Relaxed structures from a DFT study of Ga on Te's site in free-standing monolayer GaTe

They can include metastable forms and reference structures, such as a clean host or a free molecule. Learned potentials proposed many of the starting structures, and made any amorphous part.

A slab (Ga73Te71, charge -1), relaxed in rev-vdW-DF2:
144
Lattice="24.6431 0 0 -12.3216 21.3416 0 0 0 21" pbc="T T F"
Te 4.1 2.369 7.977
Te 8.211 2.374 7.967
Te 12.321 2.369 7.952
Te 16.432 2.374 7.966
Te 20.545 2.371 7.979
Te -2.048 5.921 7.98
Te 2.048 5.923 7.975
Te 6.148 5.92 7.978
Te 10.265 5.927 7.956
Te 14.378 5.927 7.956
Te 18.495 5.921 7.978
Te -4.108 9.481 7.967
Te 0 9.464 7.989
Te 4.108 9.481 7.966
Te 8.212 9.483 7.956
Te 12.322 9.485 7.952
Te 16.431 9.483 7.956
Te -6.159 13.043 7.953
Te -2.053 13.038 7.962
Te 2.052 13.039 7.961
Te 6.159 13.044 7.952
Te 10.269 13.045 7.956
Te 14.374 13.045 7.956
Te -8.218 16.6 7.967
Te -4.11 16.601 7.963
Te 0 16.599 7.961
Te 4.11 16.602 7.961
Te 8.219 16.601 7.966
Te 12.322 16.614 7.978
Te -10.271 20.164 7.979
Te -6.179 20.166 7.989
Te -2.057 20.157 7.962
Te 2.057 20.157 7.961
Te 6.179 20.167 7.989
Te 10.272 20.164 7.978
Te 0.001 2.372 8.134
Ga 8.209 0.003 9.243
Ga 12.322 0 9.233
Ga 16.434 0.003 9.242
Ga 10.268 3.553 9.231
Ga 14.375 3.553 9.231
Ga 8.205 7.109 9.234
Ga 12.321 7.112 9.227
Ga 16.438 7.108 9.235
Ga -6.157 10.672 9.232
Ga -2.053 10.664 9.242
Ga 2.053 10.665 9.242
Ga 6.158 10.673 9.23
Ga 10.266 10.672 9.227
Ga 14.377 10.672 9.228
Ga -8.211 14.229 9.231
Ga -4.107 14.227 9.234
Ga 0 14.226 9.235
Ga 4.107 14.228 9.232
Ga 8.211 14.23 9.231
Ga 12.322 14.239 9.234
Ga -6.166 17.788 9.242
Ga -2.055 17.785 9.236
Ga 2.055 17.786 9.235
Ga 6.166 17.788 9.242
Ga 4.08 0.016 9.274
Ga 20.564 0.016 9.273
Ga 6.143 3.541 9.252
Ga 18.501 3.541 9.252
Ga -4.085 7.106 9.252
Ga 0.001 7.082 9.273
Ga 4.084 7.106 9.251
Ga -10.263 17.808 9.252
Ga 10.263 17.809 9.251
Ga 2.102 3.585 9.39
Ga 22.546 3.582 9.395
Ga 12.321 21.29 9.394
Ga 4.083 0.015 11.739
Ga 8.215 0.002 11.699
Ga 12.322 0 11.691
Ga 16.428 0.002 11.698
Ga 20.562 0.015 11.738
Ga 6.166 3.545 11.709
Ga 18.475 3.545 11.709
Ga 10.276 3.554 11.687
Ga 14.367 3.554 11.687
Ga -4.1 7.125 11.71
Ga 0.001 7.085 11.738
Ga 4.099 7.125 11.709
Ga 8.21 7.112 11.69
Ga 12.321 7.114 11.684
Ga 16.433 7.111 11.691
Ga -6.162 10.679 11.687
Ga -2.056 10.67 11.699
Ga 2.056 10.67 11.698
Ga 6.163 10.679 11.686
Ga 10.268 10.671 11.684
Ga 14.375 10.671 11.684
Ga -8.208 14.222 11.687
Ga -4.107 14.227 11.692
Ga 0 14.227 11.692
Ga 4.107 14.228 11.69
Ga 8.208 14.222 11.686
Ga 12.321 14.232 11.691
Ga -10.255 17.784 11.71
Ga -6.162 17.783 11.699
Ga -2.054 17.785 11.693
Ga 2.054 17.785 11.692
Ga 6.163 17.783 11.698
Ga 10.255 17.786 11.709
Ga 0.001 0.003 11.888
Ga -2.053 3.555 11.889
Ga 2.05 3.556 11.883
Ga -0.001 2.371 12.402
Te 4.178 2.367 13.047
Te 8.241 2.375 12.973
Te 12.321 2.37 12.969
Te 16.402 2.374 12.972
Te 20.462 2.366 13.048
Te 6.166 5.931 12.971
Te 10.271 5.929 12.961
Te 14.371 5.929 12.962
Te 18.477 5.931 12.972
Te -2.085 5.993 13.047
Te 2.085 5.992 13.047
Te -4.123 9.506 12.973
Te 0 9.493 12.97
Te 4.123 9.506 12.972
Te 8.216 9.488 12.961
Te 12.321 9.485 12.959
Te 16.426 9.488 12.962
Te -6.16 13.042 12.97
Te -2.053 13.047 12.97
Te 2.054 13.047 12.969
Te 6.16 13.043 12.968
Te 10.267 13.038 12.961
Te 14.376 13.039 12.962
Te -8.204 16.574 12.973
Te -4.103 16.596 12.97
Te 0 16.599 12.967
Te 4.103 16.597 12.969
Te 8.204 16.574 12.972
Te 12.321 16.593 12.972
Te -10.227 20.095 13.047
Te 10.228 20.096 13.047
Te -6.154 20.152 12.971
Te -2.049 20.154 12.97
Te 2.05 20.153 12.969
Te 6.154 20.152 12.97
